Relaxed structures: F-43m CuBr(110) on I-42d CuInSe2(110)

2 cells of CuBr(110) on 1 of CuInSe2(110), with [1-12] along [1-11]; the film is strained by +3.2% and +2.9% in the plane and −3.6% along its normal. The learned potential PET-MAD placed the film on the substrate, for up to three pairs of terminations. DFT then relaxed up to 6 Å on each side of the interface, with the rest of the substrate held and the rest of the film rigid, and the same atoms of each slab alone.

The interface (24 Br, 35 Cu, 11 In and 22 Se atoms), relaxed in r2SCAN+rVV10:
92
Lattice="7.1032 0 0 -2.3901 6.689 0 0 0 57.6" pbc="T T F"
Se 2.552 0.927 6.928
Se 4.715 4.078 7.094
Cu 2.667 3.074 7.816
In -1.908 6.515 7.799
Cu 3.309 0.126 9.037
Se 1.193 4.343 9.14
In 5.916 3.265 9.241
Se 5.732 0.689 9.372
Se 2.285 0.762 11.14
Cu 4.705 6.684 11.247
In 2.359 3.377 11.264
Se 4.801 4.273 11.398
Se 5.988 0.937 13.188
In 3.552 0 13.312
Cu -1.195 3.345 13.312
Se 1.099 4.08 13.435
Se 4.65 4.08 15.234
In 0 0 15.358
Cu 2.357 3.345 15.358
Se 2.436 0.937 15.481
Se 1.241 4.282 17.28
Cu 3.552 0 17.403
In -1.195 3.345 17.403
Se 5.845 0.735 17.527
Se 2.294 0.735 19.325
Cu 0 0 19.449
In 2.357 3.345 19.449
Se 4.793 4.282 19.573
Se 5.988 0.937 21.371
In 3.552 0 21.495
Cu -1.195 3.345 21.495
Se 1.099 4.08 21.618
Se 4.645 4.081 23.406
In 0 0.001 23.537
Cu 2.354 3.336 23.533
Se 2.436 0.93 23.664
Se 1.248 4.295 25.448
Cu 3.506 0.015 25.617
In -1.172 3.336 25.55
Se 5.81 0.735 25.687
Cu -2.3 6.655 27.445
In 2.44 3.138 27.45
Se 2.349 0.606 27.613
Se 4.779 4.273 27.709
Cu 3.623 0.081 29.479
Cu 5.884 3.207 29.473
Br 5.965 0.77 29.61
Br 1.158 4.158 29.667
Br 2.408 0.762 31.548
Cu 2.498 3.202 31.547
Br 4.768 4.107 31.533
Cu -2.266 6.564 31.506
Br 5.955 0.754 33.438
Cu -1.08 3.196 33.447
Br 1.2 4.103 33.441
Cu 1.289 6.552 33.453
Br 2.397 0.754 35.358
Cu 2.464 3.211 35.355
Br 4.754 4.098 35.358
Cu -2.283 6.555 35.355
Br 5.949 0.754 37.275
Cu -1.088 3.211 37.272
Br 1.202 4.098 37.275
Cu 1.269 6.555 37.272
Br 2.397 0.754 39.193
Cu 2.464 3.211 39.189
Br 4.754 4.098 39.193
Cu -2.283 6.555 39.189
Br 5.949 0.754 41.11
Cu -1.088 3.211 41.107
Br 1.202 4.098 41.11
Cu 1.269 6.555 41.107
Br 2.397 0.754 43.027
Cu 2.464 3.211 43.024
Br 4.754 4.098 43.027
Cu -2.283 6.555 43.024
Br 5.949 0.754 44.944
Cu -1.088 3.211 44.941
Br 1.202 4.098 44.944
Cu 1.269 6.555 44.941
Br 2.285 0.841 46.731
Br 4.642 4.185 46.731
Cu 2.342 3.23 47.111
Cu 4.699 6.575 47.111
Br 5.901 1.256 48.709
Br 1.154 4.601 48.709
Cu 3.573 0.725 48.817
Cu -1.173 4.069 48.817
Cu 2.64 2.959 49.674
Cu -2.107 6.303 49.674
Br 2.11 0.865 50.692
Br 4.467 4.21 50.692

The strained slab of F-43m CuBr(110) alone (24 Br and 24 Cu atoms), relaxed in r2SCAN+rVV10:
48
Lattice="7.1032 0 0 -2.3901 6.689 0 0 0 34.56" pbc="T T F"
Br 5.674 0.866 6.74
Br 0.921 4.218 6.738
Cu -0.9 2.962 7.754
Cu 1.454 6.31 7.754
Cu 0.029 0.721 8.619
Cu 2.381 4.071 8.616
Br 2.354 1.256 8.72
Br 4.708 4.6 8.722
Cu 5.892 3.23 10.319
Cu 1.145 6.574 10.319
Br 5.834 0.843 10.698
Br 1.087 4.186 10.697
Br 2.392 0.752 12.488
Cu 2.458 3.209 12.485
Br 4.748 4.097 12.488
Cu -2.288 6.554 12.485
Br 5.943 0.752 14.405
Cu -1.093 3.209 14.402
Br 1.197 4.097 14.405
Cu 1.263 6.554 14.402
Br 2.392 0.752 16.322
Cu 2.458 3.209 16.319
Br 4.748 4.097 16.322
Cu -2.288 6.554 16.319
Br 5.943 0.752 18.239
Cu -1.093 3.209 18.236
Br 1.197 4.097 18.239
Cu 1.263 6.554 18.236
Br 2.392 0.752 20.157
Cu 2.458 3.209 20.154
Br 4.748 4.097 20.157
Cu -2.288 6.554 20.154
Br 5.943 0.752 22.074
Cu -1.093 3.209 22.071
Br 1.197 4.097 22.074
Cu 1.263 6.554 22.071
Br 2.279 0.839 23.861
Br 4.636 4.184 23.861
Cu 2.337 3.229 24.24
Cu 4.693 6.574 24.24
Br 5.896 1.255 25.839
Br 1.149 4.6 25.839
Cu 3.568 0.723 25.947
Cu -1.179 4.068 25.947
Cu 2.635 2.958 26.804
Cu -2.112 6.302 26.804
Br 2.104 0.864 27.822
Br 4.461 4.208 27.822
